Relaxed structures: Pnma SrSnO3(010) on Fd-3m Ge(100)

1 cell of SrSnO3(010) on 2 of Ge(100), with [100] along [001]; the film is strained by −1.1% and −1.1% in the plane and +0.9% along its normal. The learned potential PET-MAD placed the film on the substrate, for up to three pairs of terminations. DFT then relaxed up to 6 Å on each side of the interface, with the rest of the substrate held and the rest of the film rigid, and the same atoms of each slab alone.

The interface (32 Ge, 4 H, 30 O, 10 Sn and 10 Sr atoms), relaxed in r2SCAN+rVV10:
86
Lattice="4.0008 4.0008 0 -4.0008 4.0008 0 0 0 56" pbc="T T F"
H -1.188 2.007 6.531
H 1.194 2.016 6.526
H -1.188 6.008 6.531
H 1.194 6.016 6.526
Ge 0.005 2.009 7.47
Ge 0.005 6.01 7.47
Ge 0.003 0.008 8.848
Ge 0.003 4.009 8.848
Ge -1.997 4.005 10.257
Ge 2.004 4.005 10.257
Ge -2 2.005 11.678
Ge 2.001 2.005 11.678
Ge 0 2 13.095
Ge 0 6.001 13.095
Ge 0 0 14.509
Ge 0 4.001 14.509
Ge -2 4.001 15.924
Ge 2 4.001 15.924
Ge -2 2 17.338
Ge 2 2 17.338
Ge 0 2 18.753
Ge 0 6.001 18.753
Ge 0 0 20.167
Ge 0 4.001 20.167
Ge -2 4.001 21.582
Ge 2 4.001 21.582
Ge -2 2 22.996
Ge 2 2 22.996
Ge 0.004 6.001 24.352
Ge -0.006 2 24.469
Ge -0.003 4.087 25.826
Ge 0 7.916 25.828
Ge -2.003 4.016 27.278
Ge 1.998 3.998 27.268
Ge -1.333 2.004 28.471
Ge 1.153 2.012 28.484
O 1.282 2.009 30.32
Sn -1.048 1.827 31.06
O 3.397 3.837 31.068
Sn -0.892 5.872 31.22
O -1.007 3.872 31.444
O 1.038 5.698 31.652
O -0.566 1.722 33.094
Sr -2.981 3.794 33.133
Sr 0.917 3.806 33.199
O -1.367 6.062 33.17
O -1.204 3.872 34.93
O 1.038 5.637 34.878
Sn -0.952 1.878 35.159
Sn -0.969 5.872 35.185
O 3.3 3.875 35.404
O 1.035 2.129 35.506
O -1.263 2.091 37.204
Sr -2.883 4.001 37.204
Sr 1.16 3.952 37.204
O -0.763 5.567 37.204
O 1.031 2.163 38.969
O 3.325 3.87 38.961
Sn -0.969 1.871 39.243
Sn -0.968 5.872 39.244
O -1.257 3.874 39.528
O 1.033 5.579 39.517
O -0.674 1.652 41.282
Sr -3.055 3.741 41.283
Sr 0.902 3.789 41.284
O -1.172 6.178 41.283
O -1.255 3.873 43.039
O 1.033 5.581 43.048
Sn -0.968 1.871 43.322
Sn -0.968 5.873 43.322
O 1.031 2.163 43.595
O 3.322 3.871 43.605
Sr -2.872 4 45.337
Sr 1.161 3.969 45.336
O -1.26 2.071 45.36
O -0.776 5.574 45.359
O 1.027 2.244 47.148
O 3.404 3.866 47.145
Sn -0.981 1.87 47.406
Sn -0.969 5.858 47.405
O -1.362 3.868 47.609
O 1.029 5.477 47.601
Sr 0.963 3.693 49.28
Sr -3.148 3.798 49.283
O -0.733 1.736 49.436
O -1.1 6.114 49.435

The strained slab of Pnma SrSnO3(010) alone (30 O, 10 Sn and 10 Sr atoms), relaxed in r2SCAN+rVV10:
50
Lattice="4.0008 4.0008 0 -4.0008 4.0008 0 0 0 32" pbc="T T F"
O 1.027 2.212 6.723
O 3.379 3.861 6.718
Sn -0.939 1.826 6.99
Sn -1.008 5.897 6.99
O -1.162 3.873 7.182
O 1.039 5.672 7.181
Sr -3.026 3.749 8.929
Sr 0.914 3.81 8.931
O -0.686 1.665 8.993
O -1.166 6.154 8.993
O -1.263 3.877 10.734
O 1.043 5.572 10.741
Sn -0.96 1.879 11.025
Sn -0.956 5.875 11.025
O 1.041 2.178 11.286
O 3.343 3.876 11.293
O -1.254 2.096 13.052
Sr -2.873 4.006 13.053
Sr 1.169 3.957 13.052
O -0.754 5.572 13.052
O 1.041 2.168 14.817
O 3.334 3.875 14.809
Sn -0.959 1.877 15.092
Sn -0.958 5.878 15.092
O -1.247 3.879 15.376
O 1.043 5.585 15.365
O -0.664 1.657 17.131
Sr -3.045 3.746 17.132
Sr 0.912 3.794 17.132
O -1.162 6.184 17.131
O -1.246 3.878 18.887
O 1.043 5.586 18.897
Sn -0.958 1.876 19.17
Sn -0.958 5.878 19.17
O 1.041 2.168 19.443
O 3.332 3.876 19.453
O -1.251 2.076 21.208
Sr -2.862 4.005 21.185
Sr 1.171 3.974 21.184
O -0.767 5.579 21.207
O 1.037 2.249 22.997
O 3.414 3.871 22.993
Sn -0.972 1.876 23.255
Sn -0.959 5.864 23.253
O 1.038 5.482 23.449
O -1.353 3.873 23.457
Sr 0.973 3.698 25.128
Sr -3.139 3.803 25.131
O -0.723 1.741 25.285
O -1.09 6.119 25.283

The interface (32 Ge, 4 H, 30 O, 10 Sn and 10 Sr atoms), relaxed in r2SCAN+rVV10:
86
Lattice="4.0008 4.0008 0 -4.0008 4.0008 0 0 0 56" pbc="T T F"
H -1.188 2.007 6.811
H 1.194 2.016 6.806
H -1.188 6.008 6.811
H 1.194 6.016 6.806
Ge 0.005 2.009 7.75
Ge 0.005 6.01 7.75
Ge 0.003 0.008 9.127
Ge 0.003 4.009 9.127
Ge -1.997 4.005 10.537
Ge 2.004 4.005 10.537
Ge -2 2.005 11.957
Ge 2.001 2.005 11.957
Ge 0 2 13.374
Ge 0 6.001 13.374
Ge 0 0 14.789
Ge 0 4.001 14.789
Ge -2 4.001 16.203
Ge 2 4.001 16.203
Ge -2 2 17.618
Ge 2 2 17.618
Ge 0 2 19.032
Ge 0 6.001 19.032
Ge 0 0 20.447
Ge 0 4.001 20.447
Ge -2 4.001 21.861
Ge 2 4.001 21.861
Ge -2 2 23.276
Ge 2 2 23.276
Ge -0.002 2.005 24.69
Ge 0.001 5.998 24.691
Ge -3.976 4.002 26.101
Ge 0.048 4 26.122
Ge -1.966 3.988 27.527
Ge 2.055 3.971 27.589
Ge 1.109 6.009 28.707
Ge 1.2 1.951 28.816
O -2.286 2.289 30.596
Sr -0.422 3.948 30.625
Sr 3.553 3.951 30.642
O -1.901 5.902 30.599
O -0.233 1.678 32.419
O 1.407 4.042 32.353
Sn 1.75 2.046 32.645
Sn 1.761 6.037 32.645
O -1.893 4.041 32.876
O -0.242 6.392 32.87
Sr -0.112 0.129 34.692
O 1.477 2.253 34.673
Sr -0.153 4.169 34.69
O 1.951 5.74 34.671
O -1.949 4.04 36.428
O -0.241 6.333 36.435
Sn 1.76 2.041 36.71
Sn 1.76 6.042 36.71
O -0.239 1.748 36.983
O 1.471 4.043 36.994
Sr -0.327 3.911 38.75
O -1.947 5.822 38.749
O 1.556 6.348 38.749
Sr 3.63 3.959 38.75
O -0.24 1.75 40.515
O 1.473 4.043 40.505
Sn 1.76 2.041 40.788
Sn 1.76 6.042 40.788
O -1.951 4.04 41.071
O -0.241 6.333 41.061
Sr -0.113 0.121 42.828
O 1.465 2.261 42.828
Sr -0.155 4.17 42.828
O 1.965 5.737 42.827
O -1.949 4.04 44.585
O -0.241 6.333 44.593
Sn 1.758 2.041 44.858
Sn 1.762 6.039 44.858
O -0.241 1.732 45.136
O 1.454 4.04 45.147
O -1.963 5.827 46.886
O 1.555 6.326 46.888
Sr -0.311 3.91 46.953
Sr 3.632 3.971 46.95
O -0.242 1.823 48.697
O 1.546 4.038 48.697
Sn 1.78 1.991 48.898
Sn 1.712 6.06 48.899
O -1.888 4.025 49.167
O -0.255 6.393 49.159

The strained slab of Pnma SrSnO3(010) alone (30 O, 10 Sn and 10 Sr atoms), relaxed in r2SCAN+rVV10:
50
Lattice="4.0008 4.0008 0 -4.0008 4.0008 0 0 0 32" pbc="T T F"
O -2.013 5.9 6.714
O 1.62 6.275 6.715
Sr 3.683 3.854 6.872
Sr -0.431 3.965 6.871
O 1.354 4.028 8.547
O -0.255 1.636 8.553
Sn 1.735 2.031 8.742
Sn 1.748 6.018 8.742
O -1.886 4.026 9.002
O -0.257 6.399 8.999
O 1.463 2.227 10.794
Sr 3.875 4.125 10.813
Sr -0.157 4.157 10.812
O 1.938 5.741 10.793
O -1.961 4.029 12.546
O -0.253 6.323 12.554
Sn 1.748 2.031 12.829
Sn 1.748 6.032 12.829
O -0.251 1.738 13.102
O 1.46 4.033 13.113
Sr -0.339 3.901 14.869
Sr 3.618 3.949 14.869
O -1.958 5.812 14.868
O 1.544 6.338 14.868
O -0.252 1.739 16.634
O 1.461 4.032 16.625
Sn 1.748 2.031 16.907
Sn 1.748 6.032 16.907
O -1.963 4.03 17.19
O -0.253 6.323 17.18
O 1.453 2.251 18.947
Sr 3.876 4.111 18.947
Sr -0.167 4.16 18.947
O 1.953 5.726 18.946
O -1.961 4.029 20.704
O -0.253 6.323 20.712
Sn 1.746 2.031 20.977
Sn 1.75 6.029 20.977
O -0.253 1.721 21.255
O 1.442 4.03 21.266
O -1.975 5.817 23.005
O 1.543 6.316 23.007
Sr -0.322 3.9 23.072
Sr 3.62 3.961 23.07
O -0.254 1.812 24.816
O 1.534 4.027 24.816
Sn 1.768 1.98 25.017
Sn 1.7 6.05 25.018
O -1.9 4.015 25.286
O -0.267 6.383 25.279
